Relaxed surfaces of Y2MoRu3 (R-3m)

Miller indices refer to the conventional cell with roughly a = 5.5 Å, c = 12.3 Å. A slab's termination, or an adsorbate's site, needn't be the most stable one. Unless it was free, the lattice is the bulk crystal's, which may come from another functional.

A (10-11) slab (6 Mo, 18 Ru and 12 Y atoms, net moment 2.8 μB), relaxed in r2SCAN:
36
Lattice="5.6073 0 0 0 8.6439 0 0 0 28.8078" pbc="T T F"
Ru 2.804 5.457 8.016
Y 0 6.797 8.221
Y 2.804 2.241 8.306
Ru 1.4 4.539 9.808
Ru 4.207 4.539 9.808
Mo 2.804 7.044 9.796
Ru 1.308 0.348 9.903
Ru 4.299 0.348 9.903
Mo 0 2.556 9.985
Y 0 6.602 11.541
Y 2.804 2.326 11.62
Ru 2.804 8.095 12.144
Ru 0 3.73 12.177
Y 2.804 5.208 12.661
Y 0 0.824 12.772
Mo 2.804 0.671 14.412
Ru 1.402 2.845 14.404
Ru 4.205 2.845 14.404
Mo 0 5.02 14.396
Ru 1.402 7.167 14.404
Ru 4.205 7.167 14.404
Y 2.804 4.867 16.036
Y 0 0.483 16.147
Ru 2.804 1.961 16.631
Ru 0 6.24 16.664
Y 0 3.365 17.187
Y 2.804 7.733 17.267
Mo 2.804 3.135 18.823
Ru 1.496 5.343 18.905
Ru 4.112 5.343 18.905
Ru 1.404 1.152 19
Ru 4.204 1.152 19
Mo 0 7.291 19.012
Y 0 3.45 20.501
Y 2.804 7.538 20.587
Ru 0 0.234 20.792

A (10-11) slab (3 Mo, 9 Ru and 6 Y atoms, net moment 1.7 μB), relaxed in r2SCAN with the first 8 atoms held:
18
Lattice="5.1517 0 0 -2.1001 4.7042 0 0 0 28.2306" pbc="T T F"
Y -0.426 3.618 11.575
Ru 2.002 2.043 12.153
Y 4.429 0.469 12.73
Ru 2.002 0.373 14.404
Mo 0.952 2.725 14.404
Ru 3.527 2.725 14.404
Y 4.726 0.276 16.078
Ru -0.099 3.406 16.655
Ru 4.171 0.636 7.972
Y -0.495 3.663 8.186
Ru 0.525 1.293 9.867
Mo 2.926 1.444 9.868
Ru 2.085 3.697 9.867
Y 2.313 1.841 17.206
Ru -0.186 1.663 18.932
Mo -1.051 4.023 18.872
Ru 1.457 4.196 18.932
Y 2.221 1.901 20.467

A (01-12) slab (6 Mo, 18 Ru and 12 Y atoms, net moment 4.1 μB), relaxed in r2SCAN:
36
Lattice="5.1517 0 0 0 11.2145 0 0 0 26.6323" pbc="T T F"
Ru 0.221 8.414 7.824
Mo 3.009 8.412 7.88
Y 4.616 5.679 8.5
Y 4.601 11.145 8.518
Ru 2.059 6.962 9.512
Ru 2.049 9.856 9.525
Ru 1.937 1.519 9.702
Ru 1.958 4.087 9.69
Y 4.684 2.802 10.519
Y 4.734 8.414 10.501
Ru 3.585 5.622 11.345
Mo 0.941 0.047 11.42
Mo 0.956 5.556 11.401
Ru 3.555 11.201 11.37
Y 2.306 2.796 12.436
Y 2.323 8.417 12.408
Ru 5.034 1.402 13.338
Ru 5.053 4.205 13.316
Ru 5.072 7.009 13.294
Ru 5.053 9.813 13.316
Y 2.648 5.615 14.197
Y 2.632 11.208 14.224
Mo 3.999 2.855 15.232
Mo 4.013 8.364 15.212
Ru 1.369 2.789 15.287
Ru 1.4 8.424 15.262
Y 0.271 5.609 16.114
Y 0.221 11.212 16.131
Ru 2.997 4.324 16.943
Ru 3.018 6.892 16.93
Ru 2.896 1.449 17.12
Ru 2.906 9.769 17.108
Y 0.338 2.732 18.132
Y 0.354 8.481 18.114
Mo 1.946 11.213 18.752
Ru 4.733 11.211 18.808

A (11-23) slab (10 Mo, 30 Ru and 20 Y atoms, net moment 5.1 μB), relaxed in r2SCAN:
60
Lattice="9.4563 0 0 2.2882 10.046 0 0 0 26.7862" pbc="T T F"
Ru 3.564 5.539 7.894
Y 8.947 8.707 8.35
Y 7.932 4.083 8.473
Ru 4.838 3.624 8.845
Mo 4.576 1.196 8.883
Ru 10.625 6.047 8.918
Mo 5.578 6.364 8.909
Ru 6.159 8.861 8.891
Ru 9 1.153 9.013
Y 1.875 3.045 9.009
Y 3.029 8.188 8.961
Ru 6.677 1.575 9.851
Ru 7.843 6.63 9.929
Y 3.2 5.292 10.847
Y 2.061 0.244 10.882
Ru 9.457 4.746 11.012
Mo 10.099 7.287 11.016
Ru 10.627 9.693 10.98
Ru 4.183 2.261 11.112
Mo 9.006 2.347 11.107
Ru 5.341 7.303 11.129
Y 6.343 4.26 11.351
Y 7.515 9.277 11.367
Ru 1.733 2.85 12.231
Ru 2.862 7.883 12.252
Y 6.554 1.401 13.111
Y 7.685 6.421 13.149
Ru 3.379 0.896 13.393
Mo 3.967 3.404 13.381
Ru 8.661 3.418 13.406
Ru 4.523 5.919 13.393
Mo 5.079 8.434 13.405
Ru 9.841 8.421 13.38
Y 1.36 5.418 13.637
Y 0.203 0.391 13.675
Ru 6.184 3.956 14.534
Ru 7.312 8.989 14.556
Y 1.53 2.562 15.419
Y 2.702 7.579 15.435
Ru 3.704 4.536 15.657
Mo 9.496 9.492 15.679
Ru 4.863 9.578 15.674
Ru 7.875 2.146 15.806
Mo 8.402 4.552 15.77
Ru 9.044 7.093 15.774
Y 4.696 1.548 15.904
Y 5.846 6.547 15.94
Ru 0.08 0.218 16.935
Ru 1.202 5.209 16.858
Ru 7.214 0.64 17.773
Y 6.017 3.651 17.825
Y 7.171 8.794 17.777
Mo 2.181 0.597 17.903
Ru 2.886 2.978 17.895
Mo 3.467 5.475 17.877
Ru 7.877 5.792 17.868
Ru 4.207 8.215 17.941
Y 10.569 7.756 18.313
Y 9.554 3.131 18.436
Ru 5.481 6.299 18.892

A (20-25) slab (14 Mo, 42 Ru and 28 Y atoms, net moment 6.8 μB), relaxed in r2SCAN:
84
Lattice="5.6073 0 0 0 22.7806 0 0 0 27.2593" pbc="T T F"
Mo 0 0.465 7.776
Y 0 4.519 7.884
Y 2.804 16.238 8.076
Ru 1.518 2.035 8.597
Ru 4.089 2.035 8.597
Ru 2.804 19.172 8.599
Ru 0 7.817 8.714
Ru 1.454 13.469 8.799
Ru 4.153 13.469 8.799
Y 0 10.647 8.993
Y 2.804 21.931 8.964
Y 0 19.777 9.243
Y 2.804 8.448 9.353
Mo 2.804 4.109 9.472
Mo 0 15.228 9.486
Ru 0 0.136 10.092
Ru 1.31 5.859 10.154
Ru 4.297 5.859 10.154
Ru 2.804 11.741 10.201
Ru 1.405 17.268 10.251
Ru 4.202 17.268 10.251
Y 0 3.132 10.911
Mo 0 8.093 11.04
Y 2.804 14.623 11.029
Mo 2.804 19.35 10.97
Y 2.804 1.302 11.293
Y 0 12.722 11.387
Ru 1.452 9.947 11.819
Ru 4.156 9.947 11.819
Ru 1.373 21.284 11.772
Ru 4.234 21.284 11.772
Ru 2.804 4.285 11.96
Ru 0 15.686 12.034
Y 2.804 7.147 12.491
Y 0 18.568 12.494
Mo 0 0.468 12.781
Mo 2.804 11.919 12.81
Y 0 5.381 13.036
Y 2.804 16.814 13.115
Ru 1.404 2.487 13.576
Ru 4.204 2.487 13.576
Ru 0 8.2 13.63
Ru 2.804 19.59 13.63
Ru 1.404 13.912 13.683
Ru 4.204 13.912 13.683
Y 2.804 22.366 14.144
Y 0 11.018 14.223
Mo 2.804 4.48 14.45
Mo 0 15.932 14.478
Y 2.804 9.252 14.768
Y 0 20.612 14.765
Ru 0 0.714 15.225
Ru 2.804 12.114 15.299
Ru 1.452 6.452 15.441
Ru 4.156 6.452 15.441
Ru 1.373 17.895 15.488
Ru 4.234 17.895 15.488
Y 0 3.677 15.872
Y 2.804 15.097 15.966
Y 2.804 1.776 16.23
Mo 0 8.306 16.22
Y 0 13.267 16.348
Mo 2.804 19.83 16.29
Ru 1.405 21.912 17.008
Ru 4.202 21.912 17.008
Ru 2.804 4.658 17.059
Ru 1.31 10.54 17.106
Ru 4.297 10.54 17.106
Ru 0 16.263 17.168
Mo 0 1.171 17.773
Mo 2.804 12.29 17.787
Y 2.804 7.951 17.906
Y 0 19.403 18.016
Y 0 5.752 18.266
Y 2.804 17.249 18.295
Ru 1.454 2.93 18.46
Ru 4.153 2.93 18.46
Ru 0 8.582 18.546
Ru 1.518 14.364 18.662
Ru 4.089 14.364 18.662
Ru 2.804 20.008 18.661
Y 2.804 0.161 19.183
Y 0 11.88 19.375
Mo 0 15.934 19.483
